Relaxed structures: F-43m ZnTe(100) on I-4m2 KGa3(112)

4 cells of ZnTe(100) on 1 of KGa3(112), with [01-1] along [11-1]; the film is strained by +1.6% and −0.8% in the plane and −0.4% along its normal. The learned potential PET-MAD placed the film on the substrate, for up to three pairs of terminations. DFT then relaxed up to 6 Å on each side of the interface, with the rest of the substrate held and the rest of the film rigid, and the same atoms of each slab alone.

The interface (54 Ga, 18 K, 24 Te and 24 Zn atoms), relaxed in r2SCAN+rVV10:
120
Lattice="8.5341 0 0 0 8.7393 0 0 0 53.76" pbc="T T F"
Ga 2.956 5.056 6.999
K 3.104 1.651 7.528
Ga 1.631 7.281 7.569
Ga 0.594 4.917 8.084
K 5.923 4.332 8.448
Ga 3.983 7.158 8.455
Ga 5.933 8.63 8.803
Ga 8.096 7.513 8.953
K 0.111 2.156 9.79
Ga 2.682 5.317 9.758
Ga 1.935 7.783 10.24
Ga 0.244 5.705 10.555
Ga 5.174 1.273 10.701
Ga 3.613 3.447 11.215
Ga 2.808 0.905 11.694
K 5.412 6.442 11.658
Ga 6.074 2.987 12.208
K 8.119 0 12.546
Ga 8.119 4.37 12.546
Ga 1.614 3.032 12.893
Ga 4.866 0.9 13.437
K 2.297 6.554 13.473
Ga 4.153 3.47 13.862
Ga 2.481 1.338 14.348
Ga 7.459 5.708 14.496
Ga 5.787 7.84 14.983
K 7.644 2.185 15.372
Ga 5.075 5.269 15.408
Ga 8.327 7.401 15.951
Ga 1.822 0 16.299
K 1.822 4.37 16.299
Ga 3.852 7.401 16.647
K 4.534 2.185 17.226
Ga 7.103 5.269 17.191
Ga 6.391 7.84 17.615
Ga 4.719 5.708 18.102
Ga 1.163 1.338 18.25
Ga 8.025 3.47 18.736
K 1.347 6.554 19.125
Ga 7.312 0.9 19.161
Ga 2.03 3.032 19.705
K 4.059 0 20.052
Ga 4.059 4.37 20.052
Ga 6.089 3.032 20.4
Ga 0.806 0.9 20.944
K 6.771 6.554 20.979
Ga 0.094 3.47 21.369
Ga 6.956 1.338 21.855
Ga 3.4 5.708 22.003
Ga 1.728 7.84 22.49
K 3.585 2.185 22.879
Ga 1.016 5.269 22.914
Ga 4.267 7.401 23.458
Ga 6.294 0.021 23.844
K 6.353 4.392 23.879
Ga 8.325 7.393 24.177
K 0.528 2.024 24.633
Ga 3.075 5.253 24.648
Ga 2.323 7.779 25.107
Ga 0.67 5.642 25.594
Ga 5.636 1.394 25.828
Ga 3.967 3.465 26.159
Ga 3.203 0.836 26.638
K 5.536 6.541 26.829
Ga 0.052 4.056 27.316
Ga 6.375 3.187 27.415
Ga 2.105 2.882 27.832
K -0.001 0.075 27.895
Ga 5.328 0.739 28.332
Ga 4.435 3.065 28.979
Ga 2.864 0.698 29.258
K 2.018 5.802 29.728
Zn 6.104 8.2 30.293
Zn 1.773 2.514 30.486
Te 8.053 3.369 31.367
Te 8.384 7.784 31.427
Te 4.05 3.466 31.64
Te 3.973 7.731 31.667
Zn 8.303 5.541 32.9
Zn 8.31 1.264 32.955
Zn 4.082 1.196 33.1
Zn 4.103 5.65 33.221
Te 1.896 1.227 34.559
Te 6.226 1.212 34.588
Te 1.866 5.578 34.566
Te 6.276 5.576 34.613
Zn 1.925 3.399 36.071
Zn 6.192 3.399 36.071
Zn 1.925 7.768 36.071
Zn 6.192 7.768 36.071
Te 4.058 3.399 37.61
Te 8.325 3.399 37.61
Te 4.058 7.769 37.61
Te 8.325 7.769 37.61
Zn 4.058 1.214 39.103
Zn 8.325 1.214 39.103
Zn 4.058 5.584 39.103
Zn 8.325 5.584 39.103
Te 1.925 1.214 40.642
Te 6.192 1.214 40.642
Te 1.925 5.584 40.642
Te 6.192 5.584 40.642
Zn 1.925 3.399 42.135
Zn 6.192 3.399 42.135
Zn 1.925 7.768 42.135
Zn 6.192 7.768 42.135
Te 4.069 3.4 43.677
Te 8.315 3.401 43.677
Te 4.048 7.771 43.677
Te 8.336 7.77 43.677
Zn 4.061 1.215 45.185
Zn 8.326 1.217 45.183
Zn 4.059 5.587 45.183
Zn 8.329 5.584 45.185
Te 6.196 0.962 46.795
Te 1.925 1.476 46.79
Zn 6.189 3.405 46.83
Te 1.929 5.332 46.795
Te 6.192 5.846 46.79
Zn 1.922 7.774 46.83

The strained slab of F-43m ZnTe(100) alone (24 Te and 24 Zn atoms), relaxed in r2SCAN+rVV10:
48
Lattice="8.5341 0 0 0 8.7393 0 0 0 28.8" pbc="T T F"
Zn 1.915 3.483 6.667
Te 4.353 3.481 6.74
Te 8.011 3.481 6.741
Te 0.086 7.851 6.741
Te 3.744 7.851 6.741
Zn 6.182 7.852 6.665
Zn 4.05 1.296 8.3
Zn 8.317 1.296 8.3
Zn 4.05 5.666 8.299
Zn 8.317 5.666 8.3
Te 1.917 1.313 9.863
Te 6.184 1.28 9.863
Te 1.917 5.65 9.863
Te 6.184 5.683 9.863
Zn 1.919 3.481 11.353
Zn 6.186 3.481 11.353
Zn 1.919 7.851 11.353
Zn 6.186 7.851 11.353
Te 4.053 3.482 12.891
Te 8.32 3.482 12.891
Te 4.053 7.851 12.891
Te 8.32 7.851 12.891
Zn 4.053 1.297 14.384
Zn 8.32 1.297 14.384
Zn 4.053 5.666 14.384
Zn 8.32 5.666 14.384
Te 1.92 1.297 15.923
Te 6.187 1.297 15.923
Te 1.92 5.666 15.923
Te 6.187 5.666 15.923
Zn 1.919 3.481 17.416
Zn 6.186 3.481 17.416
Zn 1.919 7.851 17.416
Zn 6.186 7.851 17.416
Te 4.064 3.482 18.959
Te 8.309 3.484 18.958
Te 4.043 7.853 18.958
Te 8.331 7.852 18.959
Zn 4.056 1.297 20.467
Zn 8.321 1.299 20.465
Zn 4.053 5.669 20.465
Zn 8.323 5.667 20.467
Te 6.19 1.044 22.076
Te 1.92 1.559 22.072
Zn 6.184 3.487 22.112
Te 1.923 5.414 22.076
Te 6.187 5.929 22.072
Zn 1.917 7.857 22.112

The interface (54 Ga, 18 K, 24 Te and 24 Zn atoms), relaxed in r2SCAN+rVV10:
120
Lattice="8.5341 0 0 0 8.7393 0 0 0 56" pbc="T T F"
Ga 2.956 5.056 7.149
K 3.104 1.651 7.678
Ga 1.631 7.281 7.719
Ga 0.594 4.917 8.234
K 5.923 4.332 8.598
Ga 3.983 7.158 8.605
Ga 5.933 8.63 8.953
Ga 8.096 7.513 9.103
K 0.111 2.156 9.94
Ga 2.682 5.317 9.908
Ga 1.935 7.783 10.39
Ga 0.244 5.705 10.704
Ga 5.174 1.273 10.851
Ga 3.613 3.447 11.365
Ga 2.808 0.905 11.844
K 5.412 6.442 11.808
Ga 6.074 2.987 12.358
K 8.119 0 12.696
Ga 8.119 4.37 12.696
Ga 1.614 3.032 13.043
Ga 4.866 0.9 13.587
K 2.297 6.554 13.623
Ga 4.153 3.47 14.012
Ga 2.481 1.338 14.498
Ga 7.459 5.708 14.646
Ga 5.787 7.84 15.133
K 7.644 2.185 15.522
Ga 5.075 5.269 15.558
Ga 8.327 7.401 16.101
Ga 1.822 0 16.449
K 1.822 4.37 16.449
Ga 3.852 7.401 16.797
Ga 7.103 5.269 17.34
K 4.534 2.185 17.376
Ga 6.391 7.84 17.765
Ga 4.719 5.708 18.252
Ga 1.163 1.338 18.4
Ga 8.025 3.47 18.886
Ga 7.312 0.9 19.311
K 1.347 6.554 19.275
Ga 2.03 3.032 19.855
K 4.059 0 20.202
Ga 4.059 4.37 20.202
Ga 6.089 3.032 20.55
Ga 0.806 0.9 21.094
K 6.771 6.554 21.129
Ga 0.094 3.47 21.519
Ga 6.956 1.338 22.005
Ga 3.4 5.708 22.153
Ga 1.728 7.84 22.64
K 3.585 2.185 23.029
Ga 1.016 5.269 23.064
Ga 4.267 7.401 23.608
Ga 6.307 0.008 24.062
K 6.343 4.473 24.136
Ga 8.33 7.347 24.3
K 0.481 2.042 24.712
Ga 3.05 5.216 24.755
Ga 2.316 7.776 25.238
Ga 0.728 5.612 25.725
Ga 5.643 1.323 26.122
Ga 3.931 3.403 26.225
Ga 3.14 0.878 26.776
Ga 8.5 4.073 27.403
K 4.898 6.719 27.393
Ga 6.234 3.387 27.492
K 0.032 8.45 27.644
Ga 1.861 2.687 27.984
Ga 5.319 1.255 28.781
Ga 4.079 3.627 28.814
Ga 3.021 1.275 29.866
Te 7.594 1.056 30.477
K 0.605 5.104 30.516
Te 4.068 5.568 30.599
Zn 3.05 8.037 31.257
Zn 3.354 3.004 31.601
Zn 7.306 8.165 32.441
Zn 7.415 2.636 32.489
Te 1.107 7.578 33.378
Te 1.181 3.267 33.468
Te 5.029 7.697 33.45
Te 5.202 3.25 33.565
Zn 1.027 1.028 34.955
Zn 5.265 1.054 35.016
Zn 1.003 5.451 34.983
Zn 5.277 5.521 34.965
Te 3.141 1.078 36.522
Te 7.408 1.078 36.522
Te 3.141 5.448 36.522
Te 7.408 5.448 36.522
Zn 3.141 3.263 38.016
Zn 7.408 3.263 38.016
Zn 3.141 7.633 38.016
Zn 7.408 7.633 38.016
Te 1.007 3.263 39.554
Te 5.274 3.263 39.554
Te 1.007 7.633 39.554
Te 5.274 7.633 39.554
Zn 1.007 1.078 41.047
Zn 5.274 1.078 41.047
Zn 1.007 5.448 41.047
Zn 5.274 5.448 41.047
Te 3.141 1.078 42.586
Te 7.408 1.078 42.586
Te 3.141 5.448 42.586
Te 7.408 5.448 42.586
Zn 7.408 3.243 44.069
Zn 3.14 3.283 44.067
Zn 3.141 7.612 44.069
Zn 7.407 7.653 44.067
Te 1.008 3.268 45.625
Te 5.273 3.272 45.623
Te 1.006 7.642 45.623
Te 5.275 7.638 45.625
Zn 1.574 1.085 46.991
Zn 4.711 1.088 46.987
Zn 0.444 5.458 46.987
Zn 5.841 5.455 46.991
Te 3.144 1.062 48.923
Te 7.411 5.432 48.923

The strained slab of F-43m ZnTe(100) alone (24 Te and 24 Zn atoms), relaxed in r2SCAN+rVV10:
48
Lattice="8.5341 0 0 0 8.7393 0 0 0 32" pbc="T T F"
Te 7.41 1.073 6.599
Te 3.144 5.444 6.599
Zn 7.415 2.657 8.512
Zn 3.147 3.864 8.515
Zn 3.148 7.027 8.512
Zn 7.413 8.233 8.515
Te 1.013 3.262 9.935
Te 5.282 3.263 9.935
Te 1.014 7.632 9.935
Te 5.28 7.632 9.936
Zn 1.039 1.077 11.443
Zn 5.261 1.079 11.443
Zn 0.994 5.447 11.443
Zn 5.306 5.447 11.443
Te 3.15 1.078 12.98
Te 7.417 1.078 12.98
Te 3.15 5.448 12.98
Te 7.417 5.448 12.98
Zn 3.15 3.263 14.473
Zn 7.417 3.263 14.473
Zn 3.15 7.633 14.473
Zn 7.417 7.633 14.473
Te 1.017 3.263 16.012
Te 5.284 3.263 16.012
Te 1.017 7.633 16.012
Te 5.284 7.633 16.012
Zn 1.016 1.078 17.505
Zn 5.284 1.078 17.505
Zn 1.016 5.448 17.505
Zn 5.284 5.448 17.505
Te 3.15 1.078 19.044
Te 7.417 1.078 19.044
Te 3.15 5.448 19.044
Te 7.417 5.448 19.044
Zn 7.418 3.243 20.527
Zn 3.149 3.283 20.525
Zn 3.15 7.612 20.527
Zn 7.416 7.653 20.525
Te 1.017 3.268 22.083
Te 5.282 3.272 22.081
Te 1.015 7.642 22.081
Te 5.284 7.638 22.083
Zn 1.583 1.085 23.449
Zn 4.721 1.088 23.445
Zn 0.454 5.458 23.445
Zn 5.85 5.455 23.449
Te 3.154 1.062 25.381
Te 7.421 5.432 25.381
